Relaxed crystal structures

Cu8Ti15TaO40 (P1), relaxed in HSE06:
{"group": "P1", "cell": {"a": 8.568, "b": 10.403, "c": 8.579, "alpha": 74.02, "beta": 72.16, "gamma": 73.65}, "sites": [["Cu", "1a", 0, 0, 0], ["Cu", "1a", 0.2503, -0.0012, 0.2509], ["Cu", "1a", 0.4985, 0.0016, 0.4997], ["Cu", "1a", 0.7478, -0.0011, 0.7485], ["Cu", "1a", -0.0037, 0.5041, 0.5002], ["Cu", "1a", 0.2433, 0.5043, 0.7469], ["Cu", "1a", 0.4918, 0.5268, -0.0159], ["Cu", "1a", 0.7509, 0.4991, 0.2491], ["Ta", "1a", 0.2187, 0.3688, 0.1925], ["Ti", "1a", 0.2795, 0.1352, 0.8066], ["Ti", "1a", 0.5618, 0.1326, 0.0271], ["Ti", "1a", 0.9382, 0.3654, 0.9673], ["Ti", "1a", 0.7127, 0.3706, 0.6976], ["Ti", "1a", 0.7818, 0.1336, 0.3042], ["Ti", "1a", 0.0461, 0.1325, 0.5376], ["Ti", "1a", 0.4455, 0.3642, 0.4739], ["Ti", "1a", 0.2187, 0.8682, 0.6927], ["Ti", "1a", 0.2854, 0.6333, 0.3039], ["Ti", "1a", 0.555, 0.6365, 0.5285], ["Ti", "1a", 0.9458, 0.8656, 0.4659], ["Ti", "1a", 0.7148, 0.8677, 0.1974], ["Ti", "1a", 0.7791, 0.6339, 0.806], ["Ti", "1a", 0.0491, 0.6413, 0.026], ["Ti", "1a", 0.4445, 0.8667, 0.967], ["O", "1a", 0.7773, 0.0001, 0.9712], ["O", "1a", 0.2223, 0.0006, 0.0274], ["O", "1a", 0.8922, 0.4201, 0.745], ["O", "1a", 0.6064, 0.0803, 0.2526], ["O", "1a", 0.5047, 0.0796, 0.8562], ["O", "1a", 0.9912, 0.4155, 0.1467], ["O", "1a", 0.1677, 0.2917, 0.869], ["O", "1a", 0.3321, 0.2042, 0.1299], ["O", "1a", 0.8799, 0.2073, 0.0798], ["O", "1a", 0.6167, 0.2912, 0.9182], ["O", "1a", 0.2756, 0.0007, 0.4735], ["O", "1a", 0.7222, 0.0002, 0.5252], ["O", "1a", 0.3879, 0.4108, 0.2624], ["O", "1a", 0.1043, 0.0823, 0.7551], ["O", "1a", 0.0033, 0.0813, 0.356], ["O", "1a", 0.4922, 0.4235, 0.6455], ["O", "1a", 0.6682, 0.2896, 0.3698], ["O", "1a", 0.8263, 0.212, 0.6332], ["O", "1a", 0.3815, 0.208, 0.5837], ["O", "1a", 0.1115, 0.2898, 0.4205], ["O", "1a", 0.7766, 0.5001, 0.4694], ["O", "1a", 0.22, 0.5023, 0.5272], ["O", "1a", 0.8934, 0.9195, 0.2445], ["O", "1a", 0.6152, 0.5881, 0.7358], ["O", "1a", 0.5038, 0.5802, 0.3542], ["O", "1a", 0.994, 0.9238, 0.6413], ["O", "1a", 0.1708, 0.7906, 0.3653], ["O", "1a", 0.3297, 0.7111, 0.6309], ["O", "1a", 0.8868, 0.7102, 0.5799], ["O", "1a", 0.6166, 0.7945, 0.4182], ["O", "1a", 0.2642, 0.5005, 0.9718], ["O", "1a", 0.7336, 0.5017, 0.024], ["O", "1a", 0.3922, 0.9198, 0.7454], ["O", "1a", 0.1082, 0.5775, 0.2514], ["O", "1a", 0.0044, 0.5858, 0.8534], ["O", "1a", 0.4951, 0.9188, 0.143], ["O", "1a", 0.6686, 0.7927, 0.8665], ["O", "1a", 0.8284, 0.7104, 0.1332], ["O", "1a", 0.3807, 0.7099, 0.0796], ["O", "1a", 0.1148, 0.7959, 0.9176]]}

Cu8Ti15RuO40 (P1), relaxed in HSE06:
{"group": "P1", "cell": {"a": 8.543, "b": 10.393, "c": 8.537, "alpha": 74.03, "beta": 72.04, "gamma": 73.68}, "sites": [["Cu", "1a", 0, 0, 0], ["Cu", "1a", 0.2496, 0.0013, 0.2503], ["Cu", "1a", 0.5012, -0.0003, 0.5007], ["Cu", "1a", 0.7502, 0.0005, 0.7513], ["Cu", "1a", 0.0005, 0.4989, 0.5028], ["Cu", "1a", 0.2521, 0.4981, 0.749], ["Cu", "1a", 0.5056, 0.5004, -0.0023], ["Cu", "1a", 0.7511, 0.4993, 0.2512], ["Ru", "1a", 0.2111, 0.3809, 0.1965], ["Ti", "1a", 0.2832, 0.1338, 0.805], ["Ti", "1a", 0.5484, 0.1371, 0.0365], ["Ti", "1a", 0.9453, 0.3626, 0.9667], ["Ti", "1a", 0.7167, 0.3641, 0.6963], ["Ti", "1a", 0.7859, 0.132, 0.3048], ["Ti", "1a", 0.0549, 0.1345, 0.5342], ["Ti", "1a", 0.4477, 0.3625, 0.4673], ["Ti", "1a", 0.2188, 0.8665, 0.6934], ["Ti", "1a", 0.2921, 0.6318, 0.3041], ["Ti", "1a", 0.5577, 0.6356, 0.5338], ["Ti", "1a", 0.9465, 0.8644, 0.4681], ["Ti", "1a", 0.7169, 0.8693, 0.1945], ["Ti", "1a", 0.784, 0.6347, 0.8043], ["Ti", "1a", 0.0528, 0.638, 0.0261], ["Ti", "1a", 0.4457, 0.867, 0.9668], ["O", "1a", 0.7765, -0.0002, 0.9739], ["O", "1a", 0.2229, 0.0008, 0.0272], ["O", "1a", 0.8934, 0.4184, 0.746], ["O", "1a", 0.6072, 0.0798, 0.2559], ["O", "1a", 0.5038, 0.081, 0.8581], ["O", "1a", 0.9893, 0.4181, 0.1426], ["O", "1a", 0.1715, 0.2922, 0.8662], ["O", "1a", 0.3281, 0.2138, 0.1364], ["O", "1a", 0.8836, 0.2059, 0.0787], ["O", "1a", 0.6159, 0.2921, 0.9212], ["O", "1a", 0.2782, -0.0016, 0.4739], ["O", "1a", 0.7243, -0.0009, 0.5281], ["O", "1a", 0.406, 0.422, 0.2413], ["O", "1a", 0.1072, 0.08, 0.7561], ["O", "1a", 0.0068, 0.0785, 0.3561], ["O", "1a", 0.4966, 0.419, 0.6423], ["O", "1a", 0.6735, 0.2894, 0.3681], ["O", "1a", 0.8275, 0.2064, 0.636], ["O", "1a", 0.3853, 0.2064, 0.5796], ["O", "1a", 0.1156, 0.2882, 0.4272], ["O", "1a", 0.7783, 0.4994, 0.4744], ["O", "1a", 0.2255, 0.498, 0.5253], ["O", "1a", 0.8943, 0.9191, 0.2459], ["O", "1a", 0.6069, 0.5826, 0.7551], ["O", "1a", 0.5079, 0.583, 0.3554], ["O", "1a", 0.9968, 0.9165, 0.6442], ["O", "1a", 0.1704, 0.7869, 0.3667], ["O", "1a", 0.3311, 0.7082, 0.6328], ["O", "1a", 0.8831, 0.7072, 0.5789], ["O", "1a", 0.6177, 0.7924, 0.4203], ["O", "1a", 0.2816, 0.5032, 0.9699], ["O", "1a", 0.7264, 0.5012, 0.0257], ["O", "1a", 0.3952, 0.9188, 0.7457], ["O", "1a", 0.1107, 0.5702, 0.2535], ["O", "1a", 0.0079, 0.5837, 0.8524], ["O", "1a", 0.4933, 0.9216, 0.145], ["O", "1a", 0.6718, 0.7917, 0.8682], ["O", "1a", 0.8326, 0.7101, 0.1335], ["O", "1a", 0.383, 0.7102, 0.0793], ["O", "1a", 0.1175, 0.7933, 0.9203]]}

Cu8Ti15NbO40 (P1), relaxed in HSE06:
{"group": "P1", "cell": {"a": 8.565, "b": 10.402, "c": 8.576, "alpha": 74, "beta": 72.18, "gamma": 73.68}, "sites": [["Cu", "1a", 0, 0, 0], ["Cu", "1a", 0.2493, -0.0017, 0.2511], ["Cu", "1a", 0.4979, 0.0018, 0.4996], ["Cu", "1a", 0.7483, -0.0009, 0.7478], ["Cu", "1a", -0.0037, 0.5039, 0.4992], ["Cu", "1a", 0.2434, 0.5047, 0.747], ["Cu", "1a", 0.4912, 0.526, -0.0161], ["Cu", "1a", 0.7495, 0.4993, 0.2491], ["Nb", "1a", 0.2204, 0.3671, 0.1913], ["Ti", "1a", 0.2791, 0.1354, 0.8065], ["Ti", "1a", 0.5631, 0.1319, 0.0263], ["Ti", "1a", 0.9385, 0.3664, 0.9675], ["Ti", "1a", 0.7131, 0.3707, 0.6973], ["Ti", "1a", 0.7811, 0.1343, 0.3038], ["Ti", "1a", 0.0465, 0.1329, 0.5368], ["Ti", "1a", 0.4444, 0.3649, 0.4743], ["Ti", "1a", 0.2178, 0.868, 0.6934], ["Ti", "1a", 0.2837, 0.6341, 0.3037], ["Ti", "1a", 0.5543, 0.6363, 0.5285], ["Ti", "1a", 0.9452, 0.8661, 0.4655], ["Ti", "1a", 0.7142, 0.8672, 0.1979], ["Ti", "1a", 0.7794, 0.6341, 0.8055], ["Ti", "1a", 0.0486, 0.6403, 0.0279], ["Ti", "1a", 0.4447, 0.8667, 0.9666], ["O", "1a", 0.7769, 0.0005, 0.9712], ["O", "1a", 0.2225, 0.0006, 0.0269], ["O", "1a", 0.8922, 0.4202, 0.7447], ["O", "1a", 0.6058, 0.0808, 0.2523], ["O", "1a", 0.5045, 0.0798, 0.8558], ["O", "1a", 0.9912, 0.4172, 0.1466], ["O", "1a", 0.1678, 0.2918, 0.8693], ["O", "1a", 0.3312, 0.2041, 0.1302], ["O", "1a", 0.8798, 0.2082, 0.0801], ["O", "1a", 0.6162, 0.2911, 0.918], ["O", "1a", 0.2751, 0.001, 0.4734], ["O", "1a", 0.7216, 0.0005, 0.5248], ["O", "1a", 0.3858, 0.4108, 0.2625], ["O", "1a", 0.1038, 0.0824, 0.7552], ["O", "1a", 0.0029, 0.0816, 0.3559], ["O", "1a", 0.4915, 0.4237, 0.6458], ["O", "1a", 0.6669, 0.2901, 0.3695], ["O", "1a", 0.8263, 0.2123, 0.6329], ["O", "1a", 0.3806, 0.2084, 0.5835], ["O", "1a", 0.1111, 0.2905, 0.4192], ["O", "1a", 0.7764, 0.5, 0.4689], ["O", "1a", 0.2192, 0.5027, 0.5274], ["O", "1a", 0.893, 0.9198, 0.2441], ["O", "1a", 0.6151, 0.5881, 0.7355], ["O", "1a", 0.5032, 0.5797, 0.3543], ["O", "1a", 0.9934, 0.924, 0.6412], ["O", "1a", 0.1707, 0.7917, 0.365], ["O", "1a", 0.3292, 0.7111, 0.6307], ["O", "1a", 0.8868, 0.7104, 0.5795], ["O", "1a", 0.6162, 0.7945, 0.4185], ["O", "1a", 0.2639, 0.5007, 0.9722], ["O", "1a", 0.733, 0.5018, 0.0237], ["O", "1a", 0.3918, 0.9197, 0.7453], ["O", "1a", 0.107, 0.5803, 0.2516], ["O", "1a", 0.0041, 0.5851, 0.8536], ["O", "1a", 0.495, 0.9189, 0.1428], ["O", "1a", 0.6687, 0.7929, 0.8658], ["O", "1a", 0.8271, 0.7105, 0.1329], ["O", "1a", 0.381, 0.7098, 0.0794], ["O", "1a", 0.1142, 0.7952, 0.9178]]}

Cu8Ti15GeO40 (P1), relaxed in HSE06:
{"group": "P1", "cell": {"a": 8.52, "b": 10.367, "c": 8.516, "alpha": 73.82, "beta": 72.15, "gamma": 73.88}, "sites": [["Cu", "1a", 0, 0, 0], ["Cu", "1a", 0.2495, 0.0013, 0.2499], ["Cu", "1a", 0.5014, -0.0014, 0.5012], ["Cu", "1a", 0.7513, 0.0009, 0.7522], ["Cu", "1a", 0.0009, 0.4979, 0.5025], ["Cu", "1a", 0.2524, 0.4963, 0.7534], ["Cu", "1a", 0.5037, 0.4969, 0.0032], ["Cu", "1a", 0.7536, 0.4974, 0.2534], ["Ge", "1a", 0.2157, 0.3734, 0.1948], ["Ti", "1a", 0.2847, 0.1323, 0.8053], ["Ti", "1a", 0.5439, 0.1369, 0.0393], ["Ti", "1a", 0.9495, 0.363, 0.9678], ["Ti", "1a", 0.7169, 0.3639, 0.6989], ["Ti", "1a", 0.7838, 0.1336, 0.3057], ["Ti", "1a", 0.0586, 0.1372, 0.5293], ["Ti", "1a", 0.4457, 0.3639, 0.4681], ["Ti", "1a", 0.2168, 0.8655, 0.6956], ["Ti", "1a", 0.2852, 0.6333, 0.3063], ["Ti", "1a", 0.5552, 0.6338, 0.5347], ["Ti", "1a", 0.9456, 0.8647, 0.4694], ["Ti", "1a", 0.718, 0.8677, 0.1942], ["Ti", "1a", 0.7847, 0.6323, 0.8065], ["Ti", "1a", 0.0528, 0.6351, 0.0343], ["Ti", "1a", 0.4471, 0.865, 0.9673], ["O", "1a", 0.7784, -0.0022, 0.975], ["O", "1a", 0.223, -0.0002, 0.0272], ["O", "1a", 0.8948, 0.4186, 0.7472], ["O", "1a", 0.607, 0.0796, 0.2569], ["O", "1a", 0.5057, 0.0802, 0.8568], ["O", "1a", 1.004, 0.4152, 0.1441], ["O", "1a", 0.1729, 0.2913, 0.8651], ["O", "1a", 0.3272, 0.2133, 0.1329], ["O", "1a", 0.8862, 0.2059, 0.0801], ["O", "1a", 0.6189, 0.29, 0.9229], ["O", "1a", 0.278, -0.0008, 0.4733], ["O", "1a", 0.7242, -0.0002, 0.5288], ["O", "1a", 0.3933, 0.4164, 0.2442], ["O", "1a", 0.1082, 0.0809, 0.753], ["O", "1a", 0.0061, 0.0806, 0.3572], ["O", "1a", 0.4959, 0.4168, 0.6459], ["O", "1a", 0.672, 0.2922, 0.366], ["O", "1a", 0.8329, 0.2087, 0.6322], ["O", "1a", 0.385, 0.2063, 0.5787], ["O", "1a", 0.1215, 0.2943, 0.4136], ["O", "1a", 0.7773, 0.4996, 0.4748], ["O", "1a", 0.2243, 0.4979, 0.5288], ["O", "1a", 0.8941, 0.9181, 0.2476], ["O", "1a", 0.607, 0.5791, 0.7579], ["O", "1a", 0.5046, 0.5793, 0.3578], ["O", "1a", 0.9959, 0.9175, 0.6457], ["O", "1a", 0.1705, 0.79, 0.3684], ["O", "1a", 0.3296, 0.7068, 0.636], ["O", "1a", 0.883, 0.7069, 0.5811], ["O", "1a", 0.6162, 0.791, 0.4212], ["O", "1a", 0.2798, 0.4951, 0.9796], ["O", "1a", 0.7277, 0.4977, 0.0306], ["O", "1a", 0.3949, 0.9183, 0.7462], ["O", "1a", 0.1086, 0.5747, 0.257], ["O", "1a", 0.0079, 0.5804, 0.8571], ["O", "1a", 0.4941, 0.9211, 0.1448], ["O", "1a", 0.6719, 0.7897, 0.8696], ["O", "1a", 0.8306, 0.7064, 0.1362], ["O", "1a", 0.3835, 0.708, 0.081], ["O", "1a", 0.1178, 0.7912, 0.9228]]}
